Relaxed structures from a DFT study of the ligand transfer Cl* + H(Me2amd) → Me2amd* + HCl (Me2amd = N,N'-dimethylacetamidinate), which hands Me2amd to a top Cu atom (originally bonded to 4 Cl) on CuCl2(001)

They can include metastable forms and reference structures, such as a clean host or a free molecule. Learned potentials proposed many of the starting structures, and made any amorphous part.

A slab (C4Cl60Cu30H10N2, net moment 30 μB), relaxed in r2SCAN+rVV10 with the first 30 atoms held:
106
Lattice="13.0369 0 0 -2.5868 12.7777 0 0 0 27.5" pbc="T T F"
Cl 9.778 0.508 6
Cl 6.129 1.36 6
Cl 2.48 2.212 6.001
Cl 11.868 3.064 6
Cl 8.219 3.916 6
Cl 4.57 4.767 6.001
Cl 0.921 5.619 6
Cl 10.309 6.471 6
Cl 6.66 7.323 6.001
Cl 3.011 8.175 6
Cl -0.638 9.027 6
Cl 8.75 9.879 6
Cl 5.101 10.73 6
Cl 1.452 11.582 6
Cl -2.197 12.434 6.001
Cu 4.473 0.582 7.36
Cu 0.824 1.434 7.36
Cu 10.212 2.286 7.36
Cu 6.563 3.138 7.36
Cu 2.914 3.989 7.36
Cu -0.735 4.841 7.36
Cu 8.653 5.693 7.36
Cu 5.004 6.545 7.36
Cu 1.355 7.397 7.36
Cu 10.743 8.249 7.36
Cu 7.094 9.1 7.36
Cu 3.445 9.952 7.36
Cu -0.204 10.804 7.36
Cu 9.184 11.656 7.36
Cu 5.535 12.508 7.36
Cl 12.206 0.656 8.72
Cl 8.556 1.507 8.719
Cl 4.907 2.359 8.719
Cl 1.258 3.211 8.719
Cl 10.647 4.063 8.72
Cl 6.998 4.915 8.719
Cl 3.348 5.767 8.719
Cl -0.3 6.618 8.72
Cl 9.085 7.472 8.717
Cl 5.437 8.323 8.718
Cl 1.789 9.174 8.719
Cl -1.859 10.026 8.72
Cl 7.528 10.879 8.718
Cl 3.879 11.73 8.719
Cl 0.23 12.582 8.719
Cl 6.958 2.807 11.743
Cl 9.055 5.377 11.743
Cl 5.406 6.209 11.731
Cl 11.148 7.93 11.744
Cl 7.495 8.784 11.731
Cl 3.83 9.642 11.744
Cl 9.593 11.336 11.743
Cl 5.926 12.198 11.748
Cl 4.868 0.261 11.759
Cl 1.222 1.119 11.755
Cl 10.603 1.973 11.755
Cl 3.304 3.663 11.751
Cl -0.346 4.529 11.755
Cl 1.743 7.085 11.752
Cl 0.203 10.491 11.755
Cu 12.594 0.337 13.11
Cu 8.939 1.201 13.104
Cu 5.295 2.054 13.105
Cu 1.651 2.893 13.113
Cu 11.033 3.754 13.11
Cu 7.373 4.603 13.082
Cu 3.737 5.456 13.093
Cu 0.086 6.308 13.111
Cu 9.473 7.174 13.076
Cu 5.809 8.01 13.061
Cu 2.17 8.871 13.102
Cu -1.474 9.718 13.1
Cu 7.909 10.584 13.075
Cu 4.269 11.418 13.108
Cu 0.613 12.275 13.108
Cl 6.248 9.786 14.428
Cl 7.295 0.415 14.473
Cl 3.643 1.268 14.475
Cl -0.007 2.121 14.473
Cl 9.381 2.972 14.475
Cl 5.731 3.83 14.476
Cl 2.085 4.675 14.47
Cl 11.472 5.526 14.481
Cl 7.83 6.389 14.452
Cl 4.163 7.243 14.452
Cl 0.527 8.081 14.477
Cl 9.908 8.924 14.476
Cl 2.623 10.632 14.481
Cl -1.035 11.492 14.476
Cl 8.35 12.335 14.475
H 5.583 6.124 16.641
H 7.68 10.289 16.638
H 8.444 7.627 17.105
H 3.563 9.083 17.214
H 7.181 5.863 17.345
N 7.746 8.312 17.343
C 8.134 9.699 17.437
H 9.217 9.763 17.363
C 6.245 6.407 17.46
C 6.462 7.893 17.481
H 3.947 7.388 17.576
N 5.562 8.806 17.657
C 4.187 8.426 17.825
H 5.773 6.09 18.392
H 7.792 10.115 18.385
H 3.891 8.611 18.865

A slab (C4Cl60Cu30H10N2, net moment 30 μB), relaxed in r2SCAN+rVV10 with the first 30 atoms held:
106
Lattice="13.0369 0 0 -2.5868 12.7777 0 0 0 27.5" pbc="T T F"
Cl 9.778 0.508 6
Cl 6.129 1.36 6
Cl 2.48 2.212 6.001
Cl 11.868 3.064 6
Cl 8.219 3.916 6
Cl 4.57 4.767 6.001
Cl 0.921 5.619 6
Cl 10.309 6.471 6
Cl 6.66 7.323 6.001
Cl 3.011 8.175 6
Cl -0.638 9.027 6
Cl 8.75 9.879 6
Cl 5.101 10.73 6
Cl 1.452 11.582 6
Cl -2.197 12.434 6.001
Cu 4.473 0.582 7.36
Cu 0.824 1.434 7.36
Cu 10.212 2.286 7.36
Cu 6.563 3.138 7.36
Cu 2.914 3.989 7.36
Cu -0.735 4.841 7.36
Cu 8.653 5.693 7.36
Cu 5.004 6.545 7.36
Cu 1.355 7.397 7.36
Cu 10.743 8.249 7.36
Cu 7.094 9.1 7.36
Cu 3.445 9.952 7.36
Cu -0.204 10.804 7.36
Cu 9.184 11.656 7.36
Cu 5.535 12.508 7.36
Cl 12.205 0.656 8.719
Cl 8.556 1.507 8.719
Cl 4.907 2.359 8.72
Cl 1.259 3.21 8.72
Cl 10.645 4.063 8.719
Cl 6.998 4.914 8.72
Cl 3.346 5.767 8.718
Cl -0.3 6.619 8.72
Cl 9.088 7.47 8.719
Cl 5.438 8.322 8.719
Cl 1.789 9.174 8.719
Cl -1.859 10.025 8.72
Cl 7.528 10.879 8.718
Cl 3.879 11.73 8.72
Cl 0.231 12.58 8.72
Cl 3.303 3.658 11.746
Cl -0.354 4.514 11.744
Cl 5.393 6.204 11.731
Cl 1.736 7.081 11.741
Cl 7.5 8.786 11.715
Cl 3.828 9.635 11.742
Cl 9.585 11.347 11.738
Cl 5.922 12.199 11.742
Cl 4.867 0.26 11.762
Cl 1.219 1.111 11.752
Cl 10.592 1.97 11.754
Cl 6.947 2.816 11.762
Cl 9.036 5.384 11.753
Cl 11.131 7.937 11.754
Cl 0.185 10.489 11.755
Cu 5.803 8.025 13.039
Cu 12.589 0.349 13.1
Cu 8.923 1.2 13.103
Cu 5.278 2.052 13.112
Cu 1.634 2.903 13.102
Cu 11.027 3.752 13.109
Cu 7.365 4.618 13.1
Cu 3.716 5.457 13.081
Cu 0.078 6.294 13.101
Cu 9.466 7.165 13.104
Cu 2.18 8.847 13.105
Cu -1.47 9.714 13.112
Cu 7.912 10.571 13.064
Cu 4.25 11.43 13.09
Cu 0.604 12.277 13.107
Cl 4.154 7.249 14.435
Cl 6.269 9.789 14.43
Cl 7.286 0.406 14.483
Cl 3.634 1.267 14.481
Cl -0.02 2.118 14.471
Cl 9.371 2.968 14.472
Cl 5.719 3.831 14.481
Cl 2.066 4.686 14.457
Cl 11.456 5.527 14.473
Cl 7.809 6.397 14.472
Cl 0.518 8.079 14.465
Cl 9.906 8.934 14.476
Cl 2.614 10.624 14.475
Cl -1.035 11.482 14.484
Cl 8.349 12.327 14.458
H 5.447 6.046 16.615
H 4.53 10.607 16.752
H 1.86 8.421 16.948
H 6.86 8.345 17.248
H 6.142 10.392 17.436
H 6.985 6.071 17.509
C 5.963 6.441 17.494
N 5.994 7.885 17.475
C 4.877 8.649 17.563
C 5.092 10.136 17.56
N 3.746 8.031 17.687
C 2.523 8.776 17.745
H 2.617 9.863 17.651
H 5.422 6.099 18.377
H 4.739 10.564 18.5
H 2.007 8.545 18.683

A slab (C4Cl60Cu30H10N2, net moment 30 μB), relaxed in r2SCAN+rVV10 with the first 30 atoms held:
106
Lattice="13.0369 0 0 -2.5868 12.7777 0 0 0 27.5" pbc="T T F"
Cl 9.778 0.508 6
Cl 6.129 1.36 6
Cl 2.48 2.212 6.001
Cl 11.868 3.064 6
Cl 8.219 3.916 6
Cl 4.57 4.767 6.001
Cl 0.921 5.619 6
Cl 10.309 6.471 6
Cl 6.66 7.323 6.001
Cl 3.011 8.175 6
Cl -0.638 9.027 6
Cl 8.75 9.879 6
Cl 5.101 10.73 6
Cl 1.452 11.582 6
Cl -2.197 12.434 6.001
Cu 4.473 0.582 7.36
Cu 0.824 1.434 7.36
Cu 10.212 2.286 7.36
Cu 6.563 3.138 7.36
Cu 2.914 3.989 7.36
Cu -0.735 4.841 7.36
Cu 8.653 5.693 7.36
Cu 5.004 6.545 7.36
Cu 1.355 7.397 7.36
Cu 10.743 8.249 7.36
Cu 7.094 9.1 7.36
Cu 3.445 9.952 7.36
Cu -0.204 10.804 7.36
Cu 9.184 11.656 7.36
Cu 5.535 12.508 7.36
Cl 12.205 0.656 8.72
Cl 8.556 1.508 8.719
Cl 4.908 2.358 8.72
Cl 1.258 3.211 8.719
Cl 10.647 4.063 8.72
Cl 6.997 4.915 8.719
Cl 3.347 5.767 8.719
Cl -0.3 6.618 8.72
Cl 9.088 7.47 8.719
Cl 5.436 8.324 8.718
Cl 1.788 9.174 8.719
Cl -1.86 10.025 8.72
Cl 7.527 10.879 8.718
Cl 3.878 11.73 8.719
Cl 0.23 12.582 8.72
Cl 1.234 1.12 11.75
Cl 10.607 1.971 11.75
Cl 9.062 5.37 11.748
Cl 5.399 6.216 11.725
Cl 7.5 8.776 11.711
Cl 3.819 9.645 11.733
Cl 9.596 11.338 11.723
Cl 5.92 12.206 11.733
Cl 4.875 0.254 11.76
Cl 6.964 2.813 11.762
Cl 3.313 3.659 11.752
Cl -0.339 4.526 11.755
Cl 1.748 7.077 11.754
Cl 11.142 7.937 11.763
Cl 0.19 10.485 11.768
Cu 7.921 10.578 13.047
Cu 12.597 0.343 13.089
Cu 8.929 1.211 13.089
Cu 5.276 2.052 13.102
Cu 1.653 2.896 13.111
Cu 11.034 3.754 13.107
Cu 7.393 4.61 13.1
Cu 3.746 5.449 13.101
Cu 0.089 6.304 13.112
Cu 9.471 7.158 13.106
Cu 5.828 7.996 13.056
Cu 2.171 8.865 13.1
Cu -1.481 9.718 13.114
Cu 4.251 11.43 13.082
Cu 0.61 12.283 13.109
Cl 6.243 9.799 14.385
Cl 7.304 0.402 14.48
Cl 3.636 1.269 14.485
Cl -0.007 2.119 14.467
Cl 9.385 2.965 14.475
Cl 5.731 3.831 14.472
Cl 2.088 4.673 14.474
Cl 11.47 5.529 14.475
Cl 7.812 6.386 14.461
Cl 4.186 7.241 14.456
Cl 0.533 8.078 14.481
Cl 9.896 8.944 14.479
Cl 2.626 10.631 14.48
Cl -1.044 11.49 14.479
Cl 8.351 12.331 14.452
H 6.05 5.832 16.586
H 6.335 11.453 16.609
H 4.528 9.861 16.845
H 8.075 9.442 17.431
C 5.877 6.392 17.513
N 6.696 7.562 17.508
C 6.845 11.17 17.537
H 4.798 6.551 17.612
H 4.098 8.338 17.62
C 6.206 8.758 17.577
N 7.127 9.759 17.584
H 7.784 11.716 17.585
C 4.773 9.185 17.667
H 6.213 5.732 18.32
H 6.217 11.476 18.377
H 4.593 9.726 18.599

A slab (C4Cl59Cu30H9N2, net moment 29.2 μB), relaxed in r2SCAN+rVV10 with the first 30 atoms held:
104
Lattice="13.0369 0 0 -2.5868 12.7777 0 0 0 27.5" pbc="T T F"
Cl 9.778 0.508 6
Cl 6.129 1.36 6
Cl 2.48 2.212 6.001
Cl 11.868 3.064 6
Cl 8.219 3.916 6
Cl 4.57 4.767 6.001
Cl 0.921 5.619 6
Cl 10.309 6.471 6
Cl 6.66 7.323 6.001
Cl 3.011 8.175 6
Cl -0.638 9.027 6
Cl 8.75 9.879 6
Cl 5.101 10.73 6
Cl 1.452 11.582 6
Cl -2.197 12.434 6.001
Cu 4.473 0.582 7.36
Cu 0.824 1.434 7.36
Cu 10.212 2.286 7.36
Cu 6.563 3.138 7.36
Cu 2.914 3.989 7.36
Cu -0.735 4.841 7.36
Cu 8.653 5.693 7.36
Cu 5.004 6.545 7.36
Cu 1.355 7.397 7.36
Cu 10.743 8.249 7.36
Cu 7.094 9.1 7.36
Cu 3.445 9.952 7.36
Cu -0.204 10.804 7.36
Cu 9.184 11.656 7.36
Cu 5.535 12.508 7.36
Cl 12.204 0.657 8.72
Cl 8.562 1.503 8.716
Cl 4.901 2.364 8.713
Cl 1.257 3.212 8.72
Cl 10.641 4.068 8.72
Cl 6.993 4.916 8.718
Cl 3.349 5.767 8.72
Cl -0.296 6.614 8.716
Cl 9.085 7.475 8.718
Cl 5.444 8.317 8.726
Cl 1.79 9.173 8.72
Cl -1.865 10.032 8.714
Cl 7.528 10.877 8.72
Cl 3.881 11.729 8.72
Cl 0.226 12.585 8.715
Cl 7.042 2.598 11.62
Cl 11.363 7.884 11.621
Cl 4.822 0.247 11.701
Cl 0.19 10.525 11.702
Cl 1.188 1.134 11.761
Cl 10.591 1.984 11.78
Cl 3.271 3.723 11.777
Cl -0.367 4.526 11.779
Cl 8.837 5.541 11.779
Cl 1.79 7.052 11.822
Cl 3.788 9.669 11.786
Cl 9.515 11.356 11.778
Cl 5.958 12.146 11.824
Cl 5.369 6.258 11.879
Cl 7.444 8.799 11.877
Cu 6.88 4.7 12.448
Cu 9.27 7.628 12.448
Cu 5.315 2.016 13.014
Cu -1.446 9.691 13.017
Cu 12.58 0.34 13.133
Cu 8.897 1.236 13.11
Cu 1.64 2.904 13.132
Cu 11.004 3.767 13.136
Cu 0.032 6.335 13.11
Cu 2.173 8.875 13.143
Cu 4.246 11.409 13.144
Cu 0.6 12.277 13.087
Cu 3.708 5.515 13.184
Cu 7.845 10.572 13.185
Cl 5.777 3.865 14.262
Cl 9.867 8.873 14.265
Cl 3.65 1.291 14.429
Cl -1.065 11.467 14.43
Cl 7.245 0.445 14.479
Cl -0.005 2.11 14.5
Cl 9.35 2.996 14.477
Cl 2.084 4.661 14.53
Cl 11.437 5.539 14.477
Cl 0.475 8.113 14.478
Cl 2.538 10.691 14.486
Cl 8.357 12.335 14.53
Cl 3.961 7.323 14.664
Cl 6.124 9.961 14.668
Cu 6.013 7.846 15.403
H 4.491 5.159 16.491
N 6.271 6.223 16.47
N 7.649 7.906 16.476
H 8.321 9.867 16.515
C 5.351 5.328 17.135
C 8.348 8.981 17.145
C 7.231 6.84 17.154
H 5.835 4.357 17.291
H 9.402 8.708 17.273
H 5.005 5.708 18.101
H 7.924 9.224 18.124
C 7.722 6.43 18.497
H 7.647 5.351 18.619
H 8.755 6.741 18.641
H 7.115 6.899 19.276

A slab (C4Cl59Cu30H9N2, net moment 28.9 μB), relaxed in r2SCAN+rVV10 with the first 30 atoms held:
104
Lattice="13.0369 0 0 -2.5868 12.7777 0 0 0 27.5" pbc="T T F"
Cl 9.778 0.508 6
Cl 6.129 1.36 6
Cl 2.48 2.212 6.001
Cl 11.868 3.064 6
Cl 8.219 3.916 6
Cl 4.57 4.767 6.001
Cl 0.921 5.619 6
Cl 10.309 6.471 6
Cl 6.66 7.323 6.001
Cl 3.011 8.175 6
Cl -0.638 9.027 6
Cl 8.75 9.879 6
Cl 5.101 10.73 6
Cl 1.452 11.582 6
Cl -2.197 12.434 6.001
Cu 4.473 0.582 7.36
Cu 0.824 1.434 7.36
Cu 10.212 2.286 7.36
Cu 6.563 3.138 7.36
Cu 2.914 3.989 7.36
Cu -0.735 4.841 7.36
Cu 8.653 5.693 7.36
Cu 5.004 6.545 7.36
Cu 1.355 7.397 7.36
Cu 10.743 8.249 7.36
Cu 7.094 9.1 7.36
Cu 3.445 9.952 7.36
Cu -0.204 10.804 7.36
Cu 9.184 11.656 7.36
Cu 5.535 12.508 7.36
Cl 12.208 0.653 8.721
Cl 8.558 1.508 8.716
Cl 4.904 2.361 8.716
Cl 1.258 3.21 8.72
Cl 10.646 4.064 8.72
Cl 6.999 4.914 8.718
Cl 3.349 5.765 8.717
Cl -0.302 6.618 8.721
Cl 9.085 7.476 8.72
Cl 5.446 8.318 8.724
Cl 1.783 9.175 8.713
Cl -1.859 10.025 8.72
Cl 7.534 10.873 8.727
Cl 3.876 11.733 8.713
Cl 0.227 12.583 8.717
Cl 4.847 0.272 11.705
Cl 10.637 1.961 11.73
Cl 6.979 2.781 11.715
Cl -0.358 4.544 11.739
Cl 8.962 5.463 11.731
Cl 11.101 7.955 11.742
Cl 3.747 9.693 11.652
Cl 0.191 10.498 11.723
Cl 5.928 12.209 11.694
Cl 1.23 1.129 11.775
Cl 3.34 3.695 11.781
Cl 5.482 6.173 11.845
Cl 1.785 7.052 11.75
Cl 9.647 11.322 11.788
Cu 7.137 4.761 12.895
Cu 5.274 2.06 13.036
Cu 4.247 11.432 12.996
Cu 12.576 0.377 13.126
Cu 8.944 1.197 13.055
Cu 1.672 2.926 13.109
Cu 11.052 3.73 13.102
Cu 3.79 5.521 13.146
Cu 0.134 6.286 13.113
Cu 2.279 8.803 13.117
Cu -1.428 9.713 13.093
Cu 0.608 12.284 13.065
Cu 9.554 7.093 13.172
Cu 8.315 10.52 13.373
Cl 6.49 9.36 13.65
Cl 7.305 0.383 14.422
Cl 9.391 2.964 14.434
Cl 5.748 3.799 14.432
Cl 11.439 5.561 14.44
Cl 0.533 8.089 14.444
Cl 2.672 10.616 14.442
Cl 3.668 1.253 14.452
Cl 0.004 2.171 14.472
Cl 2.075 4.706 14.465
Cl 9.922 8.93 14.484
Cl -0.989 11.463 14.477
Cl 7.889 6.32 14.575
Cl 4.069 7.236 14.625
Cl 8.356 12.448 14.573
Cu 6.379 7.927 15.35
H 5.9 11.133 16.048
H 4.37 10.499 16.689
N 6.061 9.215 16.803
C 5.455 10.52 16.828
H 6.13 5.006 16.975
H 4.501 5.702 17.099
N 6.118 7.071 17.094
C 5.54 5.796 17.433
C 5.616 8.216 17.559
H 5.673 10.999 17.791
H 3.63 8.249 18.269
H 5.565 5.658 18.519
C 4.642 8.346 18.673
H 4.721 9.32 19.152
H 4.781 7.562 19.416

A slab (C4Cl59Cu30H9N2, net moment 30 μB), relaxed in r2SCAN+rVV10 with the first 30 atoms held:
104
Lattice="13.0369 0 0 -2.5868 12.7777 0 0 0 27.5" pbc="T T F"
Cl 9.778 0.508 6
Cl 6.129 1.36 6
Cl 2.48 2.212 6.001
Cl 11.868 3.064 6
Cl 8.219 3.916 6
Cl 4.57 4.767 6.001
Cl 0.921 5.619 6
Cl 10.309 6.471 6
Cl 6.66 7.323 6.001
Cl 3.011 8.175 6
Cl -0.638 9.027 6
Cl 8.75 9.879 6
Cl 5.101 10.73 6
Cl 1.452 11.582 6
Cl -2.197 12.434 6.001
Cu 4.473 0.582 7.36
Cu 0.824 1.434 7.36
Cu 10.212 2.286 7.36
Cu 6.563 3.138 7.36
Cu 2.914 3.989 7.36
Cu -0.735 4.841 7.36
Cu 8.653 5.693 7.36
Cu 5.004 6.545 7.36
Cu 1.355 7.397 7.36
Cu 10.743 8.249 7.36
Cu 7.094 9.1 7.36
Cu 3.445 9.952 7.36
Cu -0.204 10.804 7.36
Cu 9.184 11.656 7.36
Cu 5.535 12.508 7.36
Cl 12.209 0.651 8.723
Cl 8.559 1.507 8.718
Cl 4.905 2.36 8.716
Cl 1.258 3.21 8.721
Cl 10.649 4.062 8.72
Cl 6.999 4.914 8.717
Cl 3.347 5.766 8.716
Cl -0.302 6.619 8.719
Cl 9.085 7.475 8.719
Cl 5.444 8.319 8.724
Cl 1.783 9.176 8.714
Cl -1.861 10.028 8.719
Cl 7.533 10.873 8.726
Cl 3.877 11.734 8.714
Cl 0.228 12.583 8.717
Cl 4.847 0.283 11.727
Cl 10.648 1.952 11.749
Cl 6.971 2.788 11.728
Cl -0.336 4.534 11.74
Cl 9.043 5.381 11.691
Cl 1.793 7.064 11.743
Cl 11.118 7.955 11.71
Cl 3.756 9.706 11.661
Cl 0.183 10.511 11.716
Cl 5.944 12.208 11.722
Cl 1.214 1.109 11.777
Cl 3.349 3.675 11.761
Cl 5.502 6.152 11.828
Cl 9.566 11.309 11.842
Cu 7.21 4.725 12.916
Cu 4.283 11.411 13.048
Cu 8.955 1.192 13.084
Cu 5.294 2.054 13.079
Cu 1.688 2.915 13.098
Cu 11.048 3.744 13.093
Cu 3.824 5.495 13.114
Cu 0.14 6.295 13.096
Cu 9.571 7.06 13.107
Cu 2.222 8.862 13.076
Cu -1.467 9.731 13.054
Cu 0.623 12.274 13.089
Cu 12.576 0.38 13.15
Cu 8.229 10.536 13.463
Cl 6.297 9.652 14.055
Cl 9.411 2.965 14.45
Cl 2.114 4.704 14.449
Cl 11.463 5.564 14.437
Cl 0.514 8.106 14.423
Cl 9.853 8.941 14.416
Cl 2.641 10.639 14.446
Cl 7.321 0.383 14.454
Cl 3.662 1.253 14.472
Cl 0.035 2.176 14.482
Cl 5.766 3.802 14.468
Cl 7.91 6.311 14.455
Cl -1.01 11.456 14.47
Cl 4.028 7.274 14.584
Cl 8.383 12.49 14.633
Cu 6.043 7.885 15.432
H 8.045 10.345 16.655
H 4.431 5.362 16.863
N 7.245 8.459 16.927
N 5.985 6.706 17.016
C 8.068 9.539 17.387
C 5.264 5.578 17.53
H 9.112 9.216 17.487
H 5.905 4.688 17.556
C 6.836 7.46 17.7
H 7.736 9.93 18.355
H 4.876 5.758 18.538
C 7.277 7.242 19.105
H 8.364 7.314 19.167
H 6.965 6.269 19.476
H 6.862 8.016 19.756

A slab (C4Cl59Cu30H9N2, net moment 30 μB), relaxed in r2SCAN+rVV10 with the first 30 atoms held:
104
Lattice="13.0369 0 0 -2.5868 12.7777 0 0 0 27.5" pbc="T T F"
Cl 9.778 0.508 6
Cl 6.129 1.36 6
Cl 2.48 2.212 6.001
Cl 11.868 3.064 6
Cl 8.219 3.916 6
Cl 4.57 4.767 6.001
Cl 0.921 5.619 6
Cl 10.309 6.471 6
Cl 6.66 7.323 6.001
Cl 3.011 8.175 6
Cl -0.638 9.027 6
Cl 8.75 9.879 6
Cl 5.101 10.73 6
Cl 1.452 11.582 6
Cl -2.197 12.434 6.001
Cu 4.473 0.582 7.36
Cu 0.824 1.434 7.36
Cu 10.212 2.286 7.36
Cu 6.563 3.138 7.36
Cu 2.914 3.989 7.36
Cu -0.735 4.841 7.36
Cu 8.653 5.693 7.36
Cu 5.004 6.545 7.36
Cu 1.355 7.397 7.36
Cu 10.743 8.249 7.36
Cu 7.094 9.1 7.36
Cu 3.445 9.952 7.36
Cu -0.204 10.804 7.36
Cu 9.184 11.656 7.36
Cu 5.535 12.508 7.36
Cl 12.202 0.659 8.715
Cl 8.559 1.505 8.72
Cl 4.907 2.358 8.718
Cl 1.258 3.211 8.72
Cl 10.645 4.064 8.72
Cl 7.001 4.912 8.719
Cl 3.349 5.766 8.717
Cl -0.303 6.619 8.719
Cl 9.085 7.474 8.719
Cl 5.446 8.319 8.725
Cl 1.781 9.178 8.711
Cl -1.861 10.027 8.717
Cl 7.533 10.872 8.726
Cl 3.879 11.734 8.715
Cl 0.228 12.583 8.718
Cl 3.692 9.708 11.629
Cl 4.865 0.251 11.739
Cl 10.614 1.972 11.741
Cl -0.371 4.535 11.747
Cl 1.756 7.049 11.741
Cl 11.075 7.953 11.742
Cl 0.149 10.501 11.736
Cl 9.615 11.371 11.698
Cl 6.012 12.137 11.711
Cl 1.233 1.126 11.765
Cl 7.001 2.747 11.758
Cl 3.35 3.664 11.776
Cl 8.973 5.444 11.764
Cl 5.496 6.137 11.837
Cu 7.157 4.746 12.94
Cu 7.88 10.815 12.941
Cu 4.275 11.366 13.031
Cu 12.617 0.348 13.131
Cu 8.952 1.193 13.076
Cu 5.276 2.05 13.063
Cu 1.674 2.913 13.105
Cu 11.035 3.736 13.118
Cu 3.785 5.503 13.115
Cu 0.105 6.291 13.108
Cu 2.246 8.802 13.111
Cu -1.491 9.725 13.097
Cu 0.614 12.26 13.093
Cu 9.522 7.119 13.181
Cl 6.37 9.467 13.723
Cl 7.361 0.312 14.442
Cl 0.511 8.087 14.441
Cl 3.673 1.237 14.473
Cl 0.011 2.148 14.472
Cl 9.394 2.947 14.469
Cl 5.752 3.785 14.465
Cl 2.078 4.692 14.454
Cl 11.442 5.548 14.459
Cl 9.881 8.95 14.451
Cl 2.663 10.6 14.464
Cl -1.027 11.483 14.478
Cl 8.401 12.383 14.542
Cl 7.871 6.341 14.59
Cl 4.023 7.246 14.56
Cu 6.233 7.876 15.34
H 6.126 11.118 16.392
H 4.487 10.621 16.823
N 5.955 9.12 16.883
H 4.525 5.413 16.969
N 5.893 6.97 17.102
C 5.549 10.484 17.064
H 6.188 4.933 17.29
C 5.431 5.682 17.526
C 5.577 8.122 17.681
H 5.708 10.818 18.094
H 5.204 5.646 18.594
H 3.78 8.345 18.782
C 4.855 8.288 18.973
H 5.154 9.209 19.468
H 5.034 7.451 19.644

A slab (C4Cl59Cu30H9N2, net moment 30 μB), relaxed in r2SCAN+rVV10 with the first 30 atoms held:
104
Lattice="13.0369 0 0 -2.5868 12.7777 0 0 0 27.5" pbc="T T F"
Cl 9.778 0.508 6
Cl 6.129 1.36 6
Cl 2.48 2.212 6.001
Cl 11.868 3.064 6
Cl 8.219 3.916 6
Cl 4.57 4.767 6.001
Cl 0.921 5.619 6
Cl 10.309 6.471 6
Cl 6.66 7.323 6.001
Cl 3.011 8.175 6
Cl -0.638 9.027 6
Cl 8.75 9.879 6
Cl 5.101 10.73 6
Cl 1.452 11.582 6
Cl -2.197 12.434 6.001
Cu 4.473 0.582 7.36
Cu 0.824 1.434 7.36
Cu 10.212 2.286 7.36
Cu 6.563 3.138 7.36
Cu 2.914 3.989 7.36
Cu -0.735 4.841 7.36
Cu 8.653 5.693 7.36
Cu 5.004 6.545 7.36
Cu 1.355 7.397 7.36
Cu 10.743 8.249 7.36
Cu 7.094 9.1 7.36
Cu 3.445 9.952 7.36
Cu -0.204 10.804 7.36
Cu 9.184 11.656 7.36
Cu 5.535 12.508 7.36
Cl 12.207 0.658 8.72
Cl 8.555 1.508 8.72
Cl 4.905 2.361 8.72
Cl 1.266 3.208 8.726
Cl 10.649 4.06 8.72
Cl 6.991 4.917 8.718
Cl 3.357 5.76 8.73
Cl -0.296 6.614 8.719
Cl 9.087 7.469 8.711
Cl 5.442 8.317 8.724
Cl 1.785 9.174 8.717
Cl -1.868 10.034 8.71
Cl 7.523 10.884 8.711
Cl 3.875 11.733 8.716
Cl 0.225 12.588 8.714
Cl 9.01 5.357 11.649
Cl 11.2 7.928 11.607
Cl 0.148 10.569 11.64
Cl 4.799 0.343 11.73
Cl 10.583 1.924 11.729
Cl 6.895 2.843 11.749
Cl 7.653 8.675 11.693
Cl 3.743 9.637 11.713
Cl 9.541 11.316 11.737
Cl 5.933 12.092 11.75
Cl 1.197 1.161 11.814
Cl -0.321 4.471 11.753
Cl 1.751 7.048 11.802
Cl 3.329 3.788 12.112
Cl 5.366 6.397 12.593
Cu 9.34 7.309 12.798
Cu 1.934 9.016 12.897
Cu -0.021 6.344 13.016
Cu -1.538 9.766 12.952
Cu 12.537 0.271 13.12
Cu 8.994 1.071 13.123
Cu 5.292 2.039 13.145
Cu 11.048 3.689 13.093
Cu 7.443 4.564 13.098
Cu 7.852 10.372 13.109
Cu 4.27 11.326 13.097
Cu 0.559 12.327 13.063
Cu 1.584 2.883 13.267
Cu 3.803 5.308 13.818
Cl 0.297 8.208 14.315
Cl 9.907 8.925 14.337
Cl 11.489 5.464 14.442
Cl 2.479 10.699 14.375
Cl -1.091 11.504 14.4
Cl 8.26 12.211 14.44
Cl 7.314 0.311 14.463
Cl 3.657 1.241 14.531
Cl -0.109 2.02 14.529
Cl 9.404 2.885 14.458
Cl 8.185 6.238 14.505
Cl 5.949 3.649 14.646
Cl 6.239 9.521 14.553
Cu 6.036 7.139 14.743
H 3.045 8.057 14.653
Cl 1.905 4.557 14.797
N 4.237 6.528 15.359
C 3.236 7.557 15.598
H 2.293 7.139 15.962
H 3.605 8.311 16.3
C 4.795 6.006 16.546
N 6.03 6.336 16.602
H 3.925 4.17 17.089
H 7.483 5.005 17.263
C 4.002 5.185 17.492
H 2.986 5.568 17.579
C 6.978 5.913 17.604
H 7.732 6.689 17.726
H 4.463 5.133 18.476
H 6.503 5.714 18.566
